Relaxed structures from a DFT study of Co on Zn's site at the coherent twin boundary on (111) in ZnTe (F-43m)

They can include metastable forms and reference structures, such as a clean host or a free molecule. Learned potentials proposed many of the starting structures, and made any amorphous part.

A guest at one site (CoTe120Zn119, net moment 3 μB), relaxed in r2SCAN:
240
Lattice="12.9704 -7.4884 0 0 14.9769 0 0 0 35.3345" pbc="T T T"
Te 6.485 -3.744 2.632
Te 10.808 -3.744 2.632
Te 0 0 2.632
Te 4.323 0 2.632
Te 8.647 0 2.634
Te 2.162 3.744 2.632
Te 6.485 3.744 2.632
Te 10.809 3.744 2.632
Te 0 7.488 2.632
Te 4.323 7.488 2.634
Te 8.647 7.488 2.632
Te 2.162 11.232 2.632
Zn 8.647 -4.992 3.515
Zn 2.162 -1.248 3.514
Zn 6.485 -1.248 3.516
Zn 10.809 -1.249 3.516
Zn 0 2.496 3.514
Zn 4.323 2.496 3.515
Zn 8.647 2.497 3.516
Zn 2.161 6.24 3.516
Zn 6.486 6.24 3.516
Zn 10.809 6.24 3.514
Zn 0 9.985 3.515
Zn 4.323 9.985 3.516
Te 8.647 -4.992 6.162
Te 2.161 -1.248 6.162
Te 6.484 -1.248 6.163
Te 10.809 -1.249 6.163
Te 0 2.495 6.162
Te 4.323 2.496 6.162
Te 8.647 2.497 6.164
Te 2.161 6.239 6.164
Te 6.486 6.24 6.163
Te 10.809 6.24 6.162
Te 0 9.985 6.162
Te 4.323 9.986 6.164
Zn 10.809 -6.241 7.051
Zn 4.321 -2.495 7.054
Zn 8.646 -2.496 7.05
Zn 2.161 1.248 7.051
Zn 6.485 1.248 7.05
Zn 10.809 1.247 7.05
Zn 0 4.99 7.054
Zn 4.324 4.992 7.05
Zn 8.649 4.994 7.054
Zn 2.162 8.736 7.05
Zn 6.485 8.737 7.05
Zn 0 12.481 7.051
Te 10.809 -6.241 9.708
Te 4.318 -2.494 9.713
Te 8.645 -2.496 9.707
Te 2.161 1.248 9.708
Te 6.486 1.249 9.707
Te 10.809 1.247 9.707
Te 0 4.987 9.713
Te 4.325 4.992 9.707
Te 8.651 4.995 9.713
Te 2.161 8.735 9.707
Te 6.484 8.737 9.707
Te 0 12.481 9.708
Zn 8.647 -4.993 10.594
Zn 2.157 -1.246 10.604
Zn 6.484 -1.247 10.594
Zn 10.808 -1.25 10.594
Zn 0 2.491 10.604
Zn 4.323 2.496 10.594
Zn 8.648 2.496 10.594
Zn 2.161 6.239 10.594
Zn 6.486 6.241 10.594
Zn 10.813 6.243 10.604
Zn 0 9.985 10.594
Zn 4.322 9.985 10.594
Te 8.647 -4.992 13.238
Te 10.809 -1.254 13.239
Te 6.479 -1.246 13.239
Te 4.323 2.496 13.239
Te 8.651 2.5 13.239
Te 2.161 6.234 13.239
Te 6.49 6.242 13.239
Te 0 9.985 13.239
Te 4.319 9.988 13.239
Te 2.126 -1.228 13.253
Te 0 2.455 13.253
Te 10.844 6.261 13.253
Zn 10.815 -3.753 14.119
Zn 6.484 -3.744 14.12
Co -0.001 0 14.119
Zn 4.312 -0.002 14.119
Zn 8.647 0 14.12
Zn 2.155 3.735 14.119
Zn 6.486 3.745 14.12
Zn 10.813 3.754 14.119
Zn 0 7.487 14.12
Zn 4.323 7.488 14.12
Zn 8.658 7.487 14.119
Zn 2.157 11.243 14.119
Te 0 0 16.722
Te 6.485 -3.744 16.767
Te 10.809 -3.745 16.767
Te 4.322 -0.001 16.766
Te 8.647 0 16.767
Te 2.161 3.743 16.766
Te 6.485 3.744 16.767
Te 10.809 3.745 16.767
Te 0 7.488 16.767
Te 4.323 7.488 16.767
Te 8.648 7.488 16.767
Te 2.161 11.234 16.767
Zn 10.816 -6.245 17.641
Zn 4.323 -2.496 17.649
Zn 8.647 -2.497 17.649
Zn 2.154 1.244 17.641
Zn 6.484 1.248 17.649
Zn 10.809 1.249 17.649
Zn 0 4.992 17.649
Zn 4.322 4.991 17.649
Zn 8.647 4.992 17.649
Zn 2.161 8.737 17.649
Zn 6.486 8.736 17.649
Zn 0 12.489 17.641
Te 10.812 -6.242 20.289
Te 4.324 -2.497 20.297
Te 8.647 -2.497 20.296
Te 2.158 1.246 20.29
Te 6.485 1.247 20.296
Te 10.808 1.249 20.296
Te 0 4.992 20.297
Te 4.323 4.992 20.296
Te 8.647 4.992 20.297
Te 2.162 8.737 20.296
Te 6.485 8.736 20.296
Te 0 12.484 20.29
Zn 8.649 -4.994 21.175
Zn 2.161 -1.248 21.177
Zn 6.485 -1.249 21.179
Zn 10.809 -1.248 21.179
Zn 0 2.495 21.177
Zn 4.321 2.494 21.175
Zn 8.646 2.496 21.179
Zn 2.161 6.241 21.179
Zn 6.485 6.24 21.179
Zn 10.809 6.24 21.177
Zn 0 9.987 21.175
Zn 4.324 9.984 21.179
Te 8.648 -4.993 23.823
Te 2.161 -1.248 23.825
Te 6.485 -1.249 23.826
Te 10.809 -1.248 23.826
Te 0 2.496 23.825
Te 4.322 2.495 23.823
Te 8.646 2.496 23.826
Te 2.162 6.24 23.826
Te 6.485 6.24 23.826
Te 10.809 6.24 23.825
Te 0 9.986 23.823
Te 4.324 9.984 23.826
Zn 6.486 -3.745 24.713
Zn 10.809 -3.745 24.714
Zn 0 0 24.714
Zn 4.323 0 24.714
Zn 8.647 0 24.715
Zn 2.161 3.744 24.714
Zn 6.484 3.743 24.713
Zn 10.808 3.744 24.714
Zn 0 7.49 24.713
Zn 4.323 7.488 24.715
Zn 8.647 7.488 24.714
Zn 2.162 11.233 24.714
Te 6.486 -3.745 27.371
Te 10.809 -3.744 27.371
Te 0 0 27.371
Te 4.323 0 27.371
Te 8.647 0 27.372
Te 2.162 3.744 27.371
Te 6.485 3.744 27.371
Te 10.809 3.744 27.371
Te 0 7.489 27.371
Te 4.323 7.488 27.372
Te 8.647 7.488 27.371
Te 2.162 11.233 27.371
Zn 8.647 -4.992 28.259
Zn 2.162 -1.248 28.259
Zn 6.485 -1.248 28.259
Zn 10.809 -1.248 28.259
Zn 0 2.496 28.259
Zn 4.323 2.496 28.259
Zn 8.647 2.496 28.259
Zn 2.162 6.24 28.259
Zn 6.485 6.24 28.259
Zn 10.809 6.24 28.259
Zn 0 9.985 28.259
Zn 4.324 9.985 28.259
Te 8.647 -4.992 30.905
Te 2.162 -1.248 30.904
Te 6.485 -1.248 30.905
Te 10.809 -1.248 30.904
Te 0 2.496 30.904
Te 4.324 2.496 30.905
Te 8.647 2.496 30.905
Te 2.162 6.24 30.905
Te 6.485 6.24 30.904
Te 10.809 6.24 30.904
Te 0 9.984 30.905
Te 4.323 9.985 30.905
Zn 10.809 -6.24 31.787
Zn 4.323 -2.496 31.788
Zn 8.647 -2.496 31.788
Zn 2.162 1.248 31.787
Zn 6.485 1.248 31.788
Zn 10.809 1.248 31.788
Zn 0 4.992 31.788
Zn 4.324 4.992 31.788
Zn 8.647 4.992 31.788
Zn 2.162 8.736 31.788
Zn 6.485 8.736 31.788
Zn 0 12.481 31.788
Te 10.808 -6.24 34.435
Te 4.323 -2.496 34.435
Te 8.647 -2.496 34.436
Te 2.162 1.248 34.435
Te 6.485 1.248 34.436
Te 10.808 1.248 34.436
Te 0 4.992 34.435
Te 4.324 4.992 34.436
Te 8.647 4.992 34.435
Te 2.162 8.736 34.436
Te 6.485 8.736 34.436
Te 0 12.481 34.435
Zn 6.485 -3.744 35.319
Zn 10.809 -3.744 35.319
Zn 0 0 35.318
Zn 4.324 0 35.319
Zn 8.647 0 35.32
Zn 2.162 3.744 35.319
Zn 6.485 3.744 35.319
Zn 10.809 3.744 35.319
Zn 0 7.488 35.319
Zn 4.323 7.488 35.32
Zn 8.647 7.488 35.319
Zn 2.162 11.233 35.319

A guest at one site (CoTe120Zn119, net moment 3 μB), relaxed in r2SCAN:
240
Lattice="12.9704 -7.4884 0 0 14.9769 0 0 0 35.3345" pbc="T T T"
Te 6.486 -3.745 2.632
Te 10.813 -3.746 2.637
Te 0 0 2.633
Te 4.323 0 2.633
Te 8.648 -0.001 2.632
Te 2.161 3.744 2.633
Te 6.481 3.742 2.637
Te 10.807 3.744 2.632
Te 0 7.49 2.632
Te 4.323 7.49 2.632
Te 8.646 7.488 2.632
Te 2.162 11.237 2.637
Zn 8.648 -4.993 3.515
Zn 2.162 -1.244 3.524
Zn 6.485 -1.248 3.513
Zn 10.81 -1.248 3.515
Zn 0.004 2.494 3.524
Zn 4.32 2.494 3.523
Zn 8.646 2.495 3.515
Zn 2.162 6.24 3.513
Zn 6.484 6.24 3.515
Zn 10.809 6.24 3.513
Zn 0 9.986 3.515
Zn 4.324 9.986 3.515
Te 8.653 -4.995 6.161
Te 10.814 -1.252 6.161
Te 2.162 -1.208 6.174
Te 6.486 -1.249 6.16
Te 0.034 2.476 6.174
Te 4.289 2.476 6.174
Te 8.641 2.494 6.161
Te 2.162 6.241 6.16
Te 6.48 6.237 6.161
Te 10.808 6.24 6.16
Te 0.001 9.991 6.161
Te 4.323 9.991 6.161
Zn 10.819 -6.24 7.047
Zn 4.318 -2.487 7.047
Zn 8.648 -2.497 7.048
Co 2.162 1.248 7.039
Zn 6.474 1.248 7.047
Zn 10.809 1.248 7.048
Zn 0.005 4.983 7.047
Zn 4.318 4.983 7.047
Zn 8.646 4.991 7.048
Zn 2.162 8.738 7.048
Zn 6.485 8.736 7.048
Zn 0.005 12.49 7.047
Te 10.81 -6.24 9.704
Te 4.322 -2.495 9.704
Te 8.647 -2.496 9.705
Te 2.162 1.248 9.657
Te 6.484 1.249 9.704
Te 10.809 1.248 9.704
Te 0 4.991 9.704
Te 4.323 4.991 9.704
Te 8.647 4.992 9.705
Te 2.162 8.736 9.705
Te 6.485 8.736 9.704
Te 0.001 12.482 9.704
Zn 8.648 -4.993 10.59
Zn 2.162 -1.238 10.584
Zn 6.484 -1.248 10.59
Zn 10.809 -1.249 10.59
Zn 0.009 2.491 10.584
Zn 4.315 2.491 10.584
Zn 8.646 2.496 10.59
Zn 2.162 6.239 10.59
Zn 6.485 6.24 10.591
Zn 10.809 6.241 10.59
Zn 0 9.985 10.59
Zn 4.323 9.985 10.59
Te 8.648 -4.993 13.236
Te 2.162 -1.244 13.231
Te 6.485 -1.248 13.236
Te 10.81 -1.248 13.236
Te 0.004 2.494 13.231
Te 4.321 2.494 13.231
Te 8.647 2.496 13.236
Te 2.162 6.24 13.236
Te 6.485 6.24 13.236
Te 10.809 6.24 13.236
Te 0 9.985 13.236
Te 4.324 9.985 13.236
Zn 6.486 -3.744 14.118
Zn 10.811 -3.746 14.115
Zn 0 0 14.118
Zn 4.323 0 14.118
Zn 8.647 -0.001 14.118
Zn 2.162 3.744 14.118
Zn 6.483 3.743 14.115
Zn 10.808 3.744 14.119
Zn 0.001 7.489 14.119
Zn 4.323 7.489 14.119
Zn 8.647 7.488 14.119
Zn 2.162 11.235 14.115
Te 6.486 -3.744 16.766
Te 10.81 -3.745 16.764
Te 0.001 0 16.766
Te 4.324 0 16.765
Te 8.648 0 16.766
Te 2.162 3.744 16.765
Te 6.484 3.743 16.764
Te 10.809 3.744 16.766
Te 0 7.489 16.766
Te 4.324 7.489 16.766
Te 8.647 7.488 16.766
Te 2.162 11.234 16.764
Zn 10.809 -6.241 17.649
Zn 4.324 -2.496 17.649
Zn 8.648 -2.497 17.648
Zn 2.162 1.248 17.649
Zn 6.485 1.248 17.649
Zn 10.809 1.248 17.649
Zn 0 4.992 17.649
Zn 4.324 4.992 17.649
Zn 8.646 4.992 17.648
Zn 2.162 8.738 17.648
Zn 6.485 8.736 17.649
Zn 0 12.481 17.649
Te 10.809 -6.24 20.296
Te 4.324 -2.496 20.296
Te 8.648 -2.497 20.296
Te 2.162 1.248 20.297
Te 6.486 1.248 20.296
Te 10.809 1.248 20.297
Te 0 4.992 20.296
Te 4.324 4.992 20.296
Te 8.647 4.992 20.296
Te 2.162 8.737 20.296
Te 6.486 8.736 20.297
Te 0 12.481 20.296
Zn 8.647 -4.992 21.18
Zn 2.162 -1.248 21.18
Zn 6.486 -1.248 21.179
Zn 10.809 -1.248 21.18
Zn 0 2.496 21.18
Zn 4.324 2.496 21.18
Zn 8.647 2.496 21.18
Zn 2.162 6.241 21.179
Zn 6.485 6.24 21.18
Zn 10.809 6.24 21.179
Zn 0 9.985 21.18
Zn 4.324 9.985 21.18
Te 8.647 -4.992 23.827
Te 2.162 -1.248 23.827
Te 6.486 -1.248 23.826
Te 10.809 -1.248 23.827
Te 0 2.496 23.827
Te 4.324 2.496 23.827
Te 8.647 2.496 23.827
Te 2.162 6.24 23.826
Te 6.485 6.24 23.827
Te 10.809 6.24 23.827
Te 0 9.985 23.827
Te 4.324 9.985 23.827
Zn 6.485 -3.744 24.715
Zn 10.809 -3.744 24.715
Zn 0 0 24.715
Zn 4.324 0 24.715
Zn 8.647 0 24.715
Zn 2.162 3.744 24.715
Zn 6.485 3.744 24.715
Zn 10.809 3.744 24.715
Zn 0 7.488 24.715
Zn 4.324 7.488 24.715
Zn 8.647 7.488 24.715
Zn 2.162 11.233 24.715
Te 6.486 -3.744 27.373
Te 10.809 -3.744 27.373
Te 0 0 27.373
Te 4.324 0 27.373
Te 8.647 0 27.373
Te 2.162 3.744 27.373
Te 6.485 3.744 27.373
Te 10.809 3.744 27.373
Te 0 7.488 27.373
Te 4.324 7.488 27.373
Te 8.647 7.488 27.373
Te 2.162 11.233 27.373
Zn 8.647 -4.992 28.26
Zn 2.162 -1.248 28.26
Zn 6.486 -1.248 28.261
Zn 10.809 -1.248 28.26
Zn 0 2.496 28.26
Zn 4.324 2.496 28.26
Zn 8.647 2.496 28.26
Zn 2.162 6.241 28.261
Zn 6.486 6.24 28.26
Zn 10.809 6.24 28.261
Zn 0.001 9.985 28.26
Zn 4.324 9.985 28.26
Te 8.647 -4.992 30.906
Te 2.162 -1.248 30.906
Te 6.486 -1.248 30.907
Te 10.809 -1.248 30.906
Te 0 2.496 30.906
Te 4.324 2.496 30.906
Te 8.647 2.496 30.906
Te 2.162 6.241 30.907
Te 6.485 6.24 30.906
Te 10.808 6.24 30.907
Te 0 9.985 30.906
Te 4.324 9.985 30.906
Zn 10.809 -6.24 31.789
Zn 4.324 -2.496 31.789
Zn 8.648 -2.497 31.79
Zn 2.162 1.248 31.789
Zn 6.485 1.248 31.789
Zn 10.809 1.248 31.788
Zn 0 4.992 31.789
Zn 4.324 4.992 31.789
Zn 8.646 4.992 31.79
Zn 2.162 8.737 31.79
Zn 6.485 8.736 31.788
Zn 0 12.481 31.789
Te 10.809 -6.241 34.437
Te 4.324 -2.496 34.437
Te 8.649 -2.497 34.438
Te 2.162 1.248 34.436
Te 6.485 1.248 34.437
Te 10.809 1.248 34.435
Te 0 4.993 34.437
Te 4.323 4.993 34.437
Te 8.645 4.991 34.438
Te 2.162 8.739 34.438
Te 6.485 8.737 34.435
Te 0 12.481 34.437
Zn 6.486 -3.744 35.319
Zn 10.811 -3.745 35.322
Zn 0 0 35.32
Zn 4.323 0 35.32
Zn 8.648 0 35.319
Zn 2.162 3.744 35.32
Zn 6.483 3.743 35.322
Zn 10.808 3.744 35.319
Zn 0 7.489 35.319
Zn 4.323 7.489 35.319
Zn 8.646 7.488 35.319
Zn 2.162 11.236 35.322

A guest at one site (CoTe120Zn119, net moment 3 μB), relaxed in r2SCAN:
240
Lattice="12.9704 -7.4884 0 0 14.9769 0 0 0 35.3345" pbc="T T T"
Te 6.485 -3.743 2.634
Te 10.809 -3.745 2.634
Te 0 0 2.633
Te 4.323 -0.001 2.631
Te 8.647 0 2.633
Te 2.161 3.744 2.631
Te 6.486 3.744 2.631
Te 10.807 3.743 2.634
Te 0.001 7.488 2.634
Te 4.323 7.488 2.633
Te 8.646 7.488 2.634
Te 2.161 11.234 2.634
Zn 8.647 -4.992 3.516
Zn 2.162 -1.246 3.517
Zn 6.485 -1.246 3.517
Zn 10.809 -1.248 3.515
Zn 0.002 2.495 3.517
Zn 4.323 2.496 3.51
Zn 8.645 2.495 3.517
Zn 2.163 6.239 3.517
Zn 6.484 6.239 3.517
Zn 10.808 6.24 3.515
Zn 0 9.985 3.516
Zn 4.323 9.985 3.515
Te 8.647 -4.992 6.163
Te 2.162 -1.245 6.165
Te 6.485 -1.245 6.165
Te 10.809 -1.248 6.162
Te 0.003 2.495 6.165
Te 4.323 2.496 6.155
Te 8.644 2.495 6.165
Te 2.164 6.238 6.165
Te 6.483 6.238 6.165
Te 10.808 6.24 6.162
Te 0 9.984 6.163
Te 4.323 9.985 6.162
Zn 10.81 -6.24 7.049
Zn 8.646 -2.495 7.049
Zn 10.808 1.248 7.049
Zn 2.162 8.735 7.049
Zn 6.485 8.735 7.049
Zn 0.001 12.482 7.049
Zn 4.324 -2.496 7.05
Zn 2.167 1.251 7.06
Zn 6.48 1.251 7.06
Zn 0 4.992 7.05
Zn 4.323 4.986 7.059
Zn 8.647 4.992 7.05
Te 10.814 -6.239 9.706
Te 4.323 -2.497 9.706
Te 8.643 -2.493 9.706
Te 10.803 1.25 9.706
Te 2.196 1.267 9.72
Te 6.451 1.268 9.72
Te 0 4.992 9.707
Te 4.324 4.952 9.719
Te 8.647 4.992 9.706
Te 2.163 8.731 9.706
Te 6.484 8.731 9.706
Te 0.004 12.484 9.706
Zn 8.647 -4.993 10.591
Zn 2.166 -1.239 10.591
Zn 6.481 -1.239 10.591
Zn 10.808 -1.248 10.592
Zn 0.01 2.495 10.591
Co 4.323 2.496 10.588
Zn 8.637 2.495 10.591
Zn 2.168 6.232 10.591
Zn 6.479 6.232 10.591
Zn 10.81 6.241 10.593
Zn 0 9.984 10.591
Zn 4.323 9.983 10.593
Te 8.647 -4.993 13.236
Te 2.162 -1.247 13.237
Te 6.485 -1.247 13.237
Te 10.809 -1.248 13.237
Te 0.002 2.496 13.237
Te 4.324 2.496 13.191
Te 8.646 2.496 13.236
Te 2.163 6.239 13.237
Te 6.484 6.239 13.236
Te 10.809 6.24 13.238
Te 0 9.984 13.236
Te 4.324 9.984 13.238
Zn 6.485 -3.744 14.118
Zn 10.81 -3.745 14.118
Zn 0 0 14.119
Zn 4.323 0.009 14.11
Zn 8.647 0 14.119
Zn 2.17 3.739 14.11
Zn 6.477 3.739 14.11
Zn 10.808 3.743 14.118
Zn 0.001 7.488 14.118
Zn 4.323 7.488 14.119
Zn 8.646 7.488 14.118
Zn 2.162 11.233 14.118
Te 6.486 -3.744 16.766
Te 10.809 -3.745 16.766
Te 0 0 16.767
Te 4.324 0.004 16.759
Te 8.647 0 16.766
Te 2.165 3.742 16.759
Te 6.482 3.742 16.759
Te 10.808 3.743 16.766
Te 0.001 7.488 16.766
Te 4.324 7.488 16.766
Te 8.646 7.488 16.766
Te 2.162 11.233 16.766
Zn 10.808 -6.241 17.649
Zn 4.324 -2.493 17.645
Zn 8.648 -2.496 17.649
Zn 2.162 1.248 17.647
Zn 6.485 1.248 17.647
Zn 10.809 1.247 17.649
Zn 0.003 4.99 17.645
Zn 4.324 4.992 17.647
Zn 8.644 4.991 17.645
Zn 2.162 8.737 17.649
Zn 6.485 8.737 17.649
Zn 0 12.481 17.649
Te 10.809 -6.241 20.296
Te 4.324 -2.495 20.293
Te 8.647 -2.496 20.296
Te 2.162 1.248 20.295
Te 6.485 1.248 20.295
Te 10.809 1.248 20.296
Te 0.001 4.991 20.293
Te 4.324 4.992 20.295
Te 8.646 4.991 20.293
Te 2.162 8.737 20.296
Te 6.485 8.737 20.297
Te 0 12.481 20.297
Zn 8.647 -4.992 21.18
Zn 2.162 -1.248 21.178
Zn 6.485 -1.248 21.178
Zn 10.81 -1.249 21.178
Zn 0 2.496 21.178
Zn 4.324 2.496 21.179
Zn 8.647 2.496 21.178
Zn 2.162 6.24 21.178
Zn 6.485 6.24 21.178
Zn 10.807 6.239 21.178
Zn 0 9.984 21.179
Zn 4.324 9.986 21.178
Te 8.647 -4.992 23.827
Te 2.162 -1.248 23.826
Te 6.485 -1.248 23.826
Te 10.809 -1.248 23.825
Te 0 2.496 23.826
Te 4.324 2.496 23.826
Te 8.647 2.496 23.826
Te 2.162 6.24 23.826
Te 6.485 6.24 23.826
Te 10.808 6.24 23.826
Te 0 9.985 23.827
Te 4.324 9.985 23.825
Zn 6.485 -3.744 24.715
Zn 10.809 -3.744 24.715
Zn 0 0 24.714
Zn 4.323 0 24.714
Zn 8.647 0 24.714
Zn 2.162 3.744 24.714
Zn 6.485 3.744 24.715
Zn 10.808 3.744 24.715
Zn 0 7.488 24.715
Zn 4.323 7.489 24.714
Zn 8.647 7.488 24.715
Zn 2.162 11.233 24.715
Te 6.485 -3.744 27.372
Te 10.809 -3.744 27.372
Te 0 0 27.371
Te 4.324 0 27.372
Te 8.647 0 27.371
Te 2.162 3.744 27.372
Te 6.485 3.744 27.372
Te 10.809 3.744 27.372
Te 0 7.489 27.372
Te 4.324 7.489 27.371
Te 8.647 7.489 27.372
Te 2.162 11.233 27.372
Zn 8.647 -4.992 28.259
Zn 2.162 -1.248 28.259
Zn 6.486 -1.248 28.259
Zn 10.809 -1.248 28.259
Zn 0 2.496 28.259
Zn 4.324 2.496 28.259
Zn 8.647 2.496 28.259
Zn 2.162 6.241 28.259
Zn 6.485 6.241 28.259
Zn 10.809 6.241 28.259
Zn 0 9.985 28.259
Zn 4.324 9.985 28.259
Te 8.647 -4.992 30.905
Te 2.162 -1.248 30.905
Te 6.485 -1.248 30.905
Te 10.808 -1.248 30.905
Te 0 2.496 30.905
Te 4.323 2.496 30.905
Te 8.647 2.496 30.905
Te 2.162 6.241 30.905
Te 6.485 6.241 30.905
Te 10.809 6.241 30.905
Te 0 9.985 30.905
Te 4.323 9.984 30.905
Zn 10.809 -6.24 31.789
Zn 4.323 -2.496 31.788
Zn 8.647 -2.496 31.789
Zn 2.162 1.248 31.788
Zn 6.485 1.248 31.788
Zn 10.809 1.248 31.789
Zn 0 4.993 31.788
Zn 4.323 4.992 31.788
Zn 8.647 4.993 31.788
Zn 2.162 8.737 31.789
Zn 6.485 8.737 31.789
Zn 0 12.481 31.789
Te 10.808 -6.241 34.436
Te 4.323 -2.497 34.436
Te 8.647 -2.496 34.437
Te 2.162 1.248 34.436
Te 6.485 1.248 34.436
Te 10.809 1.248 34.436
Te -0.001 4.993 34.436
Te 4.323 4.992 34.436
Te 8.647 4.993 34.436
Te 2.162 8.737 34.437
Te 6.485 8.737 34.437
Te -0.001 12.481 34.437
Zn 6.485 -3.744 35.32
Zn 10.809 -3.745 35.32
Zn 0 0 35.319
Zn 4.323 0 35.318
Zn 8.647 0 35.319
Zn 2.161 3.745 35.318
Zn 6.486 3.745 35.318
Zn 10.808 3.744 35.32
Zn 0 7.488 35.32
Zn 4.323 7.488 35.319
Zn 8.646 7.488 35.32
Zn 2.162 11.233 35.32
